Relaxed structures: P-3m1 SrZn2As2(0001) on P63mc InN(0001)A

3 cells of SrZn2As2(0001) on 4 of InN(0001)A, with [01-10] along [11-20]; the film is strained by −2.7% and −2.7% in the plane and +1.7% along its normal. The learned potential PET-MAD placed the film on the substrate, for up to three pairs of terminations. DFT then relaxed up to 6 Å on each side of the interface, with the rest of the substrate held and the rest of the film rigid, and the same atoms of each slab alone.

The interface (24 As, 32 In, 32 N, 12 Sr and 24 Zn atoms), relaxed in r2SCAN+rVV10:
124
Lattice="7.0808 0 0 -3.5404 6.1322 0 0 0 67.2" pbc="T T F"
In 5.3 1.017 7.586
N 5.31 1.019 9.777
N 1.77 1.018 9.991
N -0.001 4.084 9.986
N 3.542 4.084 9.991
In -1.77 5.106 10.399
In 0.01 2.048 10.454
In 3.529 2.047 10.457
In 1.77 5.094 10.456
N -1.771 5.11 12.64
N -0.009 2.038 12.654
N 3.55 2.038 12.657
N 1.77 5.12 12.656
In 1.77 1.017 13.274
In 5.311 1.021 13.306
In -0.004 4.089 13.274
In 3.544 4.089 13.274
N 1.77 1.022 15.463
N 5.311 1.022 15.463
N 0 4.088 15.463
N 3.54 4.088 15.463
In 0 2.044 16.157
In 3.54 2.044 16.157
In -1.77 5.11 16.157
In 1.77 5.11 16.157
N 0 2.044 18.324
N 3.54 2.044 18.324
N -1.77 5.11 18.324
N 1.77 5.11 18.324
In 1.77 1.022 19.018
In 5.311 1.022 19.018
In 0 4.088 19.018
In 3.54 4.088 19.018
N 1.77 1.022 21.186
N 5.311 1.022 21.186
N 0 4.088 21.186
N 3.54 4.088 21.186
In 0 2.044 21.88
In 3.54 2.044 21.88
In -1.77 5.11 21.88
In 1.77 5.11 21.88
N 0 2.044 24.047
N 3.54 2.044 24.047
N -1.77 5.11 24.047
N 1.77 5.11 24.047
In 1.77 1.022 24.741
In 5.311 1.022 24.741
In 0 4.088 24.741
In 3.54 4.088 24.741
N 1.811 1.023 26.895
N 5.301 1.017 26.911
N -0.003 4.044 26.922
N 3.531 4.125 26.923
In 0.025 1.984 27.589
In 3.55 2.077 27.598
In -1.75 5.122 27.572
In 1.735 5.112 27.6
N -1.722 5.13 29.744
N 0.011 1.858 29.758
N 3.618 2.11 29.77
N 1.671 5.159 29.822
Zn 5.289 1.026 30.091
In -0.056 3.923 30.33
In 3.518 4.197 30.343
In 1.88 1.016 30.547
Zn 1.239 5.167 32.596
Zn 4.736 2.959 32.723
As 3.4 0.967 32.918
As 0.049 3.034 32.96
As 3.615 5.102 32.956
Sr 5.932 0.977 34.959
Sr 2.331 3.005 35.002
Sr -1.187 5.1 35.034
As 1.17 0.986 37.018
As 4.719 3.021 36.999
As 1.184 5.078 37.006
Zn 3.536 0.982 37.749
Zn -0.005 3.026 37.749
Zn 3.536 5.07 37.749
Zn 1.179 0.978 39.602
Zn 4.72 3.022 39.602
Zn 1.179 5.066 39.602
As 3.539 0.979 40.361
As -0.001 3.023 40.361
As 3.539 5.067 40.361
Sr 5.899 0.979 42.362
Sr 2.359 3.023 42.362
Sr -1.182 5.067 42.362
As 1.177 0.981 44.363
As 4.717 3.025 44.363
As 1.176 5.069 44.363
Zn 3.536 0.982 45.121
Zn -0.005 3.026 45.121
Zn 3.536 5.07 45.121
Zn 1.179 0.978 46.974
Zn 4.72 3.022 46.974
Zn 1.179 5.066 46.974
As 3.539 0.979 47.733
As -0.001 3.023 47.733
As 3.539 5.067 47.733
Sr 5.899 0.979 49.734
Sr 2.359 3.023 49.734
Sr -1.182 5.067 49.734
As 1.177 0.981 51.735
As 4.717 3.025 51.735
As 1.176 5.069 51.735
Zn 3.536 0.982 52.493
Zn -0.005 3.026 52.493
Zn 3.536 5.07 52.493
Zn 1.179 0.978 54.346
Zn 4.72 3.022 54.346
Zn 1.179 5.066 54.346
As 3.539 0.979 55.105
As -0.001 3.023 55.105
As 3.539 5.067 55.105
Sr 5.899 0.982 57.106
Sr 2.359 3.026 57.106
Sr -1.181 5.07 57.106
As 1.175 0.978 59.243
As 4.716 3.022 59.243
As 1.175 5.066 59.243
Zn 3.536 0.98 59.63
Zn -0.005 3.024 59.63
Zn 3.536 5.069 59.63

The strained slab of P-3m1 SrZn2As2(0001) alone (24 As, 12 Sr and 24 Zn atoms), relaxed in r2SCAN+rVV10:
60
Lattice="7.0808 0 0 -3.5404 6.1322 0 0 0 40.32" pbc="T T F"
Zn 1.189 0.978 6.578
Zn 4.728 3.024 6.578
Zn 1.189 5.066 6.579
As 3.548 0.979 6.968
As 0.007 3.022 6.968
As 3.547 5.067 6.969
Sr 5.907 0.98 9.107
Sr 2.367 3.023 9.108
Sr -1.173 5.068 9.107
As 1.188 0.98 11.109
As 4.729 3.026 11.109
As 1.188 5.069 11.109
Zn 3.548 0.981 11.861
Zn 0.008 3.026 11.861
Zn 3.548 5.069 11.861
Zn 1.192 0.978 13.713
Zn 4.732 3.022 13.713
Zn 1.192 5.066 13.713
As 3.552 0.979 14.473
As 0.011 3.023 14.473
As 3.552 5.067 14.473
Sr 5.912 0.979 16.474
Sr 2.371 3.023 16.474
Sr -1.169 5.067 16.474
As 1.189 0.981 18.475
As 4.729 3.025 18.475
As 1.189 5.069 18.475
Zn 3.548 0.981 19.233
Zn 0.008 3.026 19.233
Zn 3.548 5.069 19.233
Zn 1.192 0.978 21.086
Zn 4.732 3.022 21.086
Zn 1.192 5.066 21.086
As 3.552 0.979 21.845
As 0.011 3.023 21.845
As 3.552 5.067 21.845
Sr 5.912 0.979 23.846
Sr 2.371 3.023 23.846
Sr -1.169 5.067 23.846
As 1.189 0.981 25.847
As 4.729 3.025 25.847
As 1.189 5.069 25.847
Zn 3.548 0.981 26.605
Zn 0.008 3.026 26.605
Zn 3.548 5.069 26.605
Zn 1.192 0.978 28.458
Zn 4.732 3.022 28.458
Zn 1.192 5.066 28.458
As 3.552 0.979 29.217
As 0.011 3.023 29.217
As 3.552 5.067 29.217
Sr 5.912 0.982 31.218
Sr 2.372 3.026 31.218
Sr -1.169 5.07 31.218
As 1.188 0.978 33.355
As 4.728 3.022 33.355
As 1.188 5.066 33.355
Zn 3.548 0.98 33.742
Zn 0.008 3.024 33.742
Zn 3.548 5.068 33.742

The interface (24 As, 32 In, 32 N, 12 Sr and 24 Zn atoms), relaxed in r2SCAN+rVV10:
124
Lattice="7.0808 0 0 -3.5404 6.1322 0 0 0 64" pbc="T T F"
N 3.545 2.076 6.793
N -1.799 5.09 6.797
N 1.802 5.083 6.801
In 1.969 0.907 7.413
In 5.117 0.903 7.411
In 3.544 4.084 7.376
In -0.001 4.304 7.412
N 1.759 1.03 9.57
N 5.324 1.029 9.567
N 0 4.071 9.569
N 3.54 4.085 9.597
In 3.541 2.064 10.25
In -1.789 5.098 10.248
In 1.789 5.098 10.248
In 0 2.042 10.267
N 0 2.044 12.416
N 3.54 2.044 12.416
N -1.77 5.11 12.416
N 1.77 5.11 12.416
In 1.77 1.022 13.11
In 5.311 1.022 13.11
In 0 4.088 13.11
In 3.54 4.088 13.11
N 1.77 1.022 15.277
N 5.311 1.022 15.277
N 0 4.088 15.277
N 3.54 4.088 15.277
In 0 2.044 15.972
In 3.54 2.044 15.972
In -1.77 5.11 15.972
In 1.77 5.11 15.972
N 0 2.044 18.139
N 3.54 2.044 18.139
N -1.77 5.11 18.139
N 1.77 5.11 18.139
In 1.77 1.022 18.833
In 5.311 1.022 18.833
In 0 4.088 18.833
In 3.54 4.088 18.833
N 1.77 1.022 21.001
N 5.311 1.022 21.001
N 0 4.088 21.001
N 3.54 4.088 21.001
In 0 2.044 21.695
In 3.54 2.044 21.695
In -1.77 5.11 21.695
In 1.77 5.11 21.695
N 0.014 2.047 23.876
N 3.538 2.02 23.867
N -1.802 5.111 23.864
N 1.772 5.098 23.867
In 5.321 1.013 24.533
In -0.022 4.106 24.521
In 3.53 4.058 24.547
In 1.773 1.01 24.561
N 5.358 0.999 26.689
N 3.515 3.999 26.726
N -0.068 4.143 26.68
N 1.781 1 26.78
In 0.004 2.104 27.34
In 3.603 1.963 27.432
In -1.852 5.08 27.425
In 1.744 5.071 27.46
N 0.042 2.272 29.486
Zn 1.665 1.234 29.994
Zn -1.657 3.167 29.988
Zn 1.823 5.338 29.972
As 4.038 1.26 30.305
As -2.826 5.223 30.343
As 0.716 3.434 30.88
Sr -0.57 1.206 32.473
Sr 3.087 3.289 32.631
Sr -0.588 5.411 32.634
As 1.797 1.261 34.582
As -1.7 3.28 34.582
As 1.819 5.336 34.554
Zn 4.178 1.247 35.32
Zn 0.638 3.291 35.32
Zn -2.903 5.335 35.32
Zn 1.821 1.243 37.173
Zn -1.719 3.287 37.173
Zn 1.821 5.331 37.173
As 4.181 1.244 37.932
As 0.641 3.289 37.932
As -2.899 5.333 37.932
Sr -0.539 1.244 39.933
Sr 3.001 3.289 39.933
Sr -0.539 5.333 39.933
As 1.819 1.246 41.934
As -1.722 3.291 41.934
As 1.819 5.335 41.934
Zn 4.178 1.247 42.692
Zn 0.638 3.291 42.692
Zn -2.903 5.335 42.692
Zn 1.821 1.243 44.545
Zn -1.719 3.287 44.545
Zn 1.821 5.331 44.545
As 4.181 1.244 45.304
As 0.641 3.289 45.304
As -2.899 5.333 45.304
Sr -0.539 1.244 47.305
Sr 3.001 3.289 47.305
Sr -0.539 5.333 47.305
As 1.819 1.246 49.306
As -1.722 3.291 49.306
As 1.819 5.335 49.306
Zn 4.178 1.247 50.065
Zn 0.638 3.291 50.065
Zn -2.903 5.335 50.065
Zn 1.821 1.243 51.917
Zn -1.719 3.287 51.917
Zn 1.821 5.331 51.917
As 4.181 1.244 52.676
As 0.641 3.289 52.676
As -2.899 5.333 52.676
Sr -0.539 1.247 54.677
Sr 3.001 3.291 54.677
Sr -0.539 5.335 54.677
As 1.817 1.243 56.815
As -1.723 3.288 56.815
As 1.817 5.332 56.815
Zn 4.178 1.246 57.201
Zn 0.638 3.29 57.201
Zn -2.903 5.334 57.201
